Relaxed surfaces of CsHf2N3 (I4/mmm)

Miller indices refer to the conventional cell with roughly a = 4.2 Å, c = 10.9 Å. A slab's termination, or an adsorbate's site, needn't be the most stable one. Unless it was free, the lattice is the bulk crystal's, which may come from another functional.

A (103) slab (10 Cs, 20 Hf and 30 N atoms), relaxed in r2SCAN:
60
Lattice="4.2145 0 0 0 16.6647 0 0 0 30.1075" pbc="T T F"
Cs 0 15.242 7.317
Hf 2.107 1.466 8.605
N 0 2.042 8.567
Hf 0 9.451 8.742
N 2.107 10.14 8.749
N 2.107 16.164 9.07
N 0 7.586 9.386
Cs 2.107 5.353 9.48
N 2.107 1.853 10.546
Cs 0 13.293 10.458
N 0 10.021 10.691
Hf 0 2.221 10.797
Hf 2.107 10.336 10.894
Hf 2.107 16.46 11.085
Hf 0 8.003 11.33
N 0 0.207 11.638
N 2.107 8.427 11.849
N 0 3.776 12.058
N 2.107 11.992 12.136
N 2.107 15.167 12.87
N 0 6.908 13.206
Hf 0 15.649 13.466
Cs 2.107 2.058 13.622
Hf 2.107 7.317 13.702
Hf 2.107 13.165 13.744
Hf 0 4.861 13.752
Cs 0 10.318 13.784
N 0 13.631 14.344
N 2.107 5.284 14.413
N 0 0.326 14.918
N 2.107 8.683 15.189
N 0 3.726 15.695
N 2.107 12.043 15.764
Cs 2.107 15.356 16.324
Hf 0 1.692 16.405
Hf 2.107 4.148 16.356
Hf 0 12.509 16.363
Cs 0 6.951 16.485
Hf 2.107 10.025 16.642
N 2.107 2.101 16.901
N 0 10.507 17.238
N 2.107 5.234 18.049
N 0 13.682 17.972
N 0 0.583 18.258
N 2.107 8.802 18.47
Hf 2.107 1.007 18.777
Hf 0 9.215 19.023
Hf 0 15.338 19.214
Hf 2.107 6.788 19.311
N 2.107 15.653 19.416
N 0 7.156 19.561
Cs 2.107 12.381 19.649
Cs 0 3.657 20.627
N 2.107 1.423 20.721
N 0 9.51 21.038
N 0 15.534 21.359
Hf 2.107 16.223 21.365
N 2.107 6.968 21.54
Hf 0 7.544 21.502
Cs 2.107 10.432 22.791

A (101) slab (8 Cs, 16 Hf and 24 N atoms), relaxed in r2SCAN:
48
Lattice="6.1923 0 0 2.8684 7.9259 0 0 0 32.0952" pbc="T T F"
Cs 6.053 0.024 7.78
N 3.081 1.098 9.249
N 4.513 5.111 9.296
Hf 4.327 2.934 9.536
Hf 5.785 6.853 9.591
N 6.126 2.2 9.999
N 7.629 6.271 10.032
Hf 1.698 1.631 10.796
Hf 3.136 5.582 10.828
N 3.108 3.349 11.159
N 4.53 7.331 11.173
Cs 4.769 0.527 12.111
Cs 6.219 4.461 12.077
N 1.639 1.651 13.087
N 3.082 5.603 13.1
Hf 2.998 3.396 13.372
Hf 4.43 7.361 13.37
N 4.76 2.772 14.074
N 6.188 6.712 14.066
Hf 6.512 2.129 14.8
Hf 7.944 6.086 14.802
N 1.661 3.88 15.069
N 3.092 7.846 15.068
Cs 3.325 1.035 16.044
Cs 4.757 5.004 16.051
N 6.421 2.159 17.026
N 7.858 6.119 17.027
Hf 1.57 3.91 17.295
Hf 3.007 7.879 17.293
N 3.322 3.267 18.021
N 4.762 7.253 18.029
Hf 5.084 2.643 18.724
Hf 6.521 6.604 18.725
N 5 0.436 18.995
N 6.443 4.388 19.009
Cs 1.863 1.578 20.018
Cs 3.313 5.512 19.984
N 4.974 2.69 20.937
N 6.421 6.633 20.922
Hf 4.946 0.457 21.267
Hf 6.384 4.408 21.299
N 1.956 3.839 22.096
N 3.322 7.694 22.063
Hf 5.166 7.112 22.504
Hf 3.755 3.105 22.559
N 3.569 0.928 22.799
N 5.001 4.941 22.846
Cs 8.222 6.015 24.316

A (112) slab (5 Cs, 10 Hf and 15 N atoms), relaxed in r2SCAN:
30
Lattice="5.9602 0 0 0 6.1923 0 0 0 28.7546" pbc="T T F"
Cs 2.98 4.974 8.396
Hf 0 2.755 8.484
N 0 4.658 9.082
N 1.402 1.651 9.302
N 4.558 1.651 9.302
Hf 0 0.2 10.19
Hf 2.98 1.605 10.756
N 2.98 3.37 11.666
N 1.487 0.203 11.776
N 4.473 0.203 11.776
Cs 0 3.321 11.831
Hf 2.98 5.089 12.681
Hf 0 0.119 13.435
N 0 1.89 14.377
Cs 2.98 1.89 14.377
N 1.491 4.986 14.377
N 4.469 4.986 14.377
Hf 0 3.66 15.32
Hf 2.98 4.883 16.073
Cs 0 0.459 16.924
N 1.487 3.576 16.978
N 4.473 3.576 16.978
N 2.98 0.41 17.088
Hf 2.98 2.174 17.999
Hf 0 3.579 18.565
N 1.402 2.129 19.452
N 4.558 2.129 19.452
N 0 5.314 19.673
Hf 0 1.024 20.27
Cs 2.98 4.998 20.359

A (213) slab (7 Cs, 14 Hf and 21 N atoms), relaxed in r2SCAN with the first 15 atoms held:
42
Lattice="6.1923 0 0 1.4342 9.3141 0 0 0 28.258" pbc="T T F"
N 1.662 9.279 12.039
N 3.324 1.395 12.457
N 6.42 2.825 12.875
Hf 1.57 7.386 13.205
Cs 3.324 4.256 13.293
Hf 5.078 1.125 13.381
N 6.42 5.686 13.711
N 3.324 7.116 14.129
N 6.42 8.546 14.547
Hf 6.328 3.793 14.876
Cs 1.89 0.663 14.965
Hf 5.078 6.846 15.053
N 4.986 2.093 15.383
N 1.89 3.523 15.801
N 4.986 4.953 16.219
Cs 6.279 5.532 7.946
Hf 4.191 8.557 8.431
N 3.032 6.963 8.788
N 6.091 8.391 9.019
Cs 4.727 2.164 9.433
N 1.725 0.417 9.628
Hf 2.964 5.304 10.122
Hf 1.644 8.264 10.105
N 1.733 3.641 10.459
N 4.846 4.919 10.66
N 1.691 6.439 11.272
Hf 1.605 1.686 11.479
Hf 6.509 4.657 11.746
Cs 4.786 7.836 11.724
Hf 4.932 0.26 16.565
Cs 1.86 6.406 16.59
Hf 3.593 3.226 16.837
N 4.974 7.813 16.956
N 0.481 0.03 17.52
N 3.543 1.285 17.783
Hf 5.013 5.953 18.194
Hf 3.738 8.93 18.203
N 3.536 4.44 18.649
N 6.748 5.623 19.193
Cs 6.274 2.492 19.351
N 3.59 7.169 19.368
Hf 2.429 5.612 19.811

A (111) slab (8 Cs, 16 Hf and 24 N atoms), relaxed in r2SCAN:
48
Lattice="5.9602 0 0 -2.9801 11.2577 0 0 0 27.8751" pbc="T T F"
Cs -2.916 11.196 8.013
N 4.486 2.755 8.553
Cs 3.025 5.629 8.731
Hf 0.031 9.09 8.669
N 0.124 11.051 8.841
Hf 3.199 1.676 9.609
N -1.401 8.315 9.769
N 1.416 8.262 9.764
Hf -0.183 3.293 9.993
N -0.124 5.259 10.228
N 1.498 2.193 10.917
Hf -0.022 7.103 10.976
N 4.477 2.142 11.216
Hf 2.976 8.535 11.199
N 2.968 10.462 11.727
Cs -0.009 10.435 11.87
Hf 0.028 1.079 12.314
N -1.497 7.464 12.531
N 1.487 7.451 12.53
Hf 2.955 2.54 12.692
N 2.978 4.449 13.14
Cs 0 4.464 13.221
Hf 2.976 6.387 13.657
N 1.489 1.445 13.899
N 4.471 1.423 13.976
Hf 0.004 7.739 14.218
N 0.002 9.677 14.736
Cs 2.98 9.661 14.654
Hf 3.005 0.328 15.183
N -1.483 6.662 15.344
N 1.493 6.675 15.345
Hf -0.028 1.789 15.561
Cs 2.989 3.69 16.005
N 0.012 3.664 16.148
N 1.483 0.726 16.66
Hf 0.004 5.591 16.677
Hf 3.002 7.023 16.899
N 4.463 0.675 16.958
N 3.104 8.866 17.647
Hf -2.797 10.832 17.882
N 4.381 5.811 18.106
N 1.564 5.863 18.111
Hf 2.761 1.192 18.267
N 2.856 3.074 19.034
Cs -0.045 8.497 19.144
Hf 2.949 5.036 19.206
N 1.475 0.113 19.322
Cs -0.064 2.929 19.862

A (312) slab (8 Cs, 16 Hf and 24 N atoms), relaxed in r2SCAN:
48
Lattice="6.1923 0 0 0.4556 12.0295 0 0 0 26.3941" pbc="T T F"
Cs 1.631 8.351 8.174
Cs 3.43 5.19 8.329
Hf 2.976 1.154 8.375
N 4.551 2.25 8.608
N 0.365 4.915 8.793
N 3.635 11.255 8.872
Hf 6.3 3.052 9.356
Hf 4.88 9.748 9.763
N 1.659 1.536 9.882
N 5.014 7.665 9.983
N 0.521 10.443 10.041
Hf 6.359 5.96 10.542
Hf 2.202 11.328 10.551
N 1.969 6.774 10.907
Cs 4.75 0.799 11.342
N 6.301 3.705 11.298
N 3.595 9.821 11.362
Hf 3.678 7.54 11.63
Hf 1.532 2.257 12.096
N 1.655 0.083 12.538
N 3.233 3.143 12.52
N 4.985 6.087 12.504
Cs 0.555 8.911 12.666
Hf 4.973 4.015 12.918
Hf 3.564 10.393 13.476
Cs 1.791 5.496 13.728
N 0.235 2.295 13.856
N 3.552 8.321 13.89
N 5.305 11.264 13.874
Hf 0.358 0.12 14.298
Hf 4.859 6.867 14.764
N 4.943 4.587 15.033
Cs 3.332 1.579 15.052
N 2.237 10.702 15.096
N 0.377 7.633 15.487
Hf 0.144 3.079 15.844
Hf 2.179 8.447 15.852
N 1.824 3.964 16.353
N 3.524 6.743 16.411
N 0.231 0.842 16.512
Hf 3.658 4.659 16.631
Hf 2.238 11.356 17.039
N 4.903 3.153 17.522
N 1.98 9.492 17.601
N 3.531 0.128 17.786
Hf 5.106 1.224 18.019
Cs 5.108 9.218 18.065
Cs 0.715 6.056 18.22

A (110) slab (10 Cs, 20 Hf and 30 N atoms), relaxed in r2SCAN:
60
Lattice="5.9602 0 0 0 10.8561 0 0 0 31.2804" pbc="T T F"
Cs 5.579 0 7.601
Cs 3.361 5.428 7.601
N 4.47 2.714 8.536
N 4.47 8.142 8.536
N 3.172 0 9.554
N 5.769 5.428 9.554
Hf 3.162 1.946 9.839
Hf 5.778 3.482 9.839
Hf 5.778 7.374 9.839
Hf 3.162 8.91 9.839
N 1.49 2.714 11.101
N 1.49 8.142 11.101
N 4.47 2.714 11.313
N 4.47 8.142 11.313
Cs 2.971 0 12.648
Cs 0.009 5.428 12.648
N 5.952 0 12.669
Hf 0.022 1.971 12.67
Hf 2.959 3.457 12.67
N 2.989 5.428 12.669
Hf 2.959 7.399 12.67
Hf 0.022 8.885 12.67
N 1.49 2.714 14.142
N 1.49 8.142 14.142
N 4.47 2.714 14.165
N 4.47 8.142 14.165
Cs 0.012 0 15.64
N 2.999 0 15.64
Hf 2.995 2.002 15.64
Hf 5.946 3.426 15.64
Cs 2.969 5.428 15.64
N 5.942 5.428 15.64
Hf 5.946 7.43 15.64
Hf 2.995 8.854 15.64
N 1.49 2.714 17.139
N 4.47 2.714 17.116
N 1.49 8.142 17.139
N 4.47 8.142 17.116
Cs 2.971 0 18.633
N 5.952 0 18.611
Hf 0.022 1.971 18.611
Hf 2.959 3.457 18.611
Cs 0.009 5.428 18.633
N 2.989 5.428 18.611
Hf 2.959 7.399 18.611
Hf 0.022 8.885 18.611
N 4.47 2.714 19.967
N 4.47 8.142 19.967
N 1.49 2.714 20.18
N 1.49 8.142 20.18
Hf 3.162 1.946 21.442
Hf 5.778 3.482 21.442
Hf 5.778 7.374 21.442
Hf 3.162 8.91 21.442
N 3.172 0 21.727
N 5.769 5.428 21.727
N 4.47 2.714 22.744
N 4.47 8.142 22.744
Cs 5.579 0 23.68
Cs 3.361 5.428 23.68
